Relaxed structures from a DFT study of Gd in place of Hf at the 180° domain wall on (010) in polar orthorhombic (Pca21) HfO2

They can include metastable forms and reference structures, such as a clean host or a free molecule. Learned potentials proposed many of the starting structures, and made any amorphous part.

The defect with the wall at one place (GdHf55O112, charge -1), relaxed in r2SCAN+rVV10:
168
Lattice="5.0433 5.2312 0 -5.0433 5.2312 0 0.0001 0.0002 35.0619" pbc="T T T"
O -1.219 1.367 0.231
O -3.741 6.476 0.231
O 1.303 6.476 0.231
O -1.219 6.598 0.231
Hf 0.082 2.794 1.15
Hf -2.44 5.05 1.15
Hf 2.604 5.05 1.15
Hf 0.082 8.025 1.15
O -3.086 3.279 2.106
O 1.957 3.279 2.106
O -0.565 4.564 2.106
O -0.565 9.796 2.106
O -0.555 1.946 2.876
O -3.077 5.897 2.876
O 1.966 5.897 2.876
O -0.556 7.177 2.876
Hf 0.101 0.173 3.837
Hf 0.101 5.404 3.837
Hf -2.42 7.67 3.837
Hf 2.623 7.671 3.837
O -1.159 3.846 4.78
O -3.681 3.997 4.779
O 1.362 3.997 4.78
O -1.159 9.077 4.78
O -1.166 1.229 5.199
O -1.166 6.46 5.199
O -3.688 6.615 5.199
O 1.356 6.614 5.199
Hf 0.097 2.786 6.162
Hf -2.425 5.057 6.162
Hf 2.618 5.057 6.162
Hf 0.096 8.017 6.162
O -3.106 3.296 7.123
O 1.938 3.296 7.125
O -0.585 4.547 7.125
O -0.584 9.779 7.124
O -0.592 1.927 7.854
O -3.115 5.916 7.853
O 1.929 5.917 7.853
O -0.593 7.158 7.852
Hf 0.089 0.168 8.848
Hf 0.089 5.4 8.848
Hf -2.433 7.673 8.848
Hf 2.611 7.675 8.847
O -1.164 3.839 9.786
O -3.685 4.004 9.781
O 1.357 4.004 9.783
O -1.165 9.069 9.78
O -1.18 1.227 10.193
O -1.18 6.454 10.193
O -3.701 6.616 10.197
O 1.343 6.617 10.194
Hf 0.088 2.785 11.176
Hf -2.435 5.056 11.179
Hf 2.613 5.057 11.176
Hf 0.088 8.018 11.176
O -3.113 3.29 12.123
O 1.931 3.292 12.12
O -0.594 4.545 12.133
O -0.58 9.79 12.11
O -0.617 7.147 12.845
O -0.605 1.925 12.856
O -3.132 5.907 12.864
O 1.908 5.918 12.854
Hf 0.063 0.161 13.869
Hf 0.071 5.409 13.861
Hf -2.463 7.668 13.857
Hf 2.595 7.675 13.863
O -1.2 9.076 14.707
O -1.188 3.855 14.794
O -3.707 3.986 14.793
O 1.332 3.992 14.779
O -1.194 6.485 15.209
O 3.837 6.473 15.189
O -3.72 6.6 15.227
O 1.328 6.616 15.203
Hf 0.075 2.799 16.191
Hf 2.577 5.05 16.177
Hf -2.427 5.058 16.191
Hf 0.065 8.032 16.176
O -0.661 9.769 16.98
O -0.546 4.613 17.103
O 1.91 3.3 17.164
O -3.168 3.353 17.195
O -0.667 2.04 17.855
O 1.957 5.917 17.908
O -2.927 5.954 17.892
O -0.519 7.232 17.945
Gd 0.093 0.123 18.851
Hf 0.091 5.409 18.876
Hf -2.416 7.677 18.903
Hf 2.605 7.677 18.907
O -1.145 3.88 19.826
O 1.353 4.001 19.846
O -3.624 3.911 19.944
O -1.207 9.008 19.957
O -1.14 6.447 20.273
O -3.625 6.649 20.329
O 1.345 6.568 20.278
O -1.214 1.327 20.363
Hf 0.101 2.791 21.209
Hf -2.407 5.055 21.221
Hf 2.627 5.056 21.223
Hf 0.12 7.996 21.235
O -3.069 3.287 22.246
O 1.953 3.309 22.229
O -0.555 4.561 22.199
O -0.536 9.8 22.202
O -0.524 1.964 23.001
O -3.059 5.89 22.987
O 1.972 5.896 22.982
O -0.555 7.178 22.985
Hf 0.108 0.18 23.905
Hf 0.103 5.407 23.908
Hf -2.428 7.667 23.907
Hf 2.634 7.662 23.919
O -3.712 3.865 24.871
O 1.327 3.868 24.869
O -1.191 3.979 24.863
O -1.193 9.207 24.856
O -1.157 1.234 25.326
O -1.16 6.471 25.319
O -3.681 6.604 25.321
O 1.359 6.599 25.318
Hf 0.055 2.793 26.216
Hf 2.577 5.048 26.214
Hf -2.468 5.052 26.214
Hf 0.053 8.024 26.212
O -1.822 3.281 27.194
O -4.345 4.562 27.197
O 0.7 4.56 27.198
O -1.821 8.512 27.194
O 0.678 1.95 27.969
O -1.845 5.893 27.969
O 3.198 5.892 27.97
O 0.678 7.181 27.967
Hf 0.022 0.175 28.901
Hf 0.023 5.406 28.901
Hf -2.499 7.669 28.901
Hf 2.544 7.668 28.9
O 1.291 3.852 29.865
O -1.231 3.991 29.864
O 3.812 3.991 29.864
O 1.29 9.083 29.864
O -1.242 1.378 30.295
O -3.763 6.466 30.294
O 1.28 6.466 30.294
O -1.242 6.609 30.295
Hf 0.021 2.789 31.222
Hf -2.5 5.054 31.222
Hf 2.543 5.055 31.222
Hf 0.021 8.021 31.222
O -1.847 3.283 32.19
O -4.368 4.561 32.19
O 0.675 4.561 32.19
O -1.846 8.514 32.19
O 0.678 1.952 32.963
O -1.843 5.892 32.963
O 3.2 5.892 32.963
O 0.678 7.183 32.963
Hf 0.034 0.179 33.909
Hf 0.034 5.41 33.909
Hf -2.488 7.665 33.909
Hf 2.556 7.665 33.909
O -1.188 3.861 34.837
O -3.709 3.982 34.837
O 1.334 3.982 34.837
O -1.188 9.093 34.837
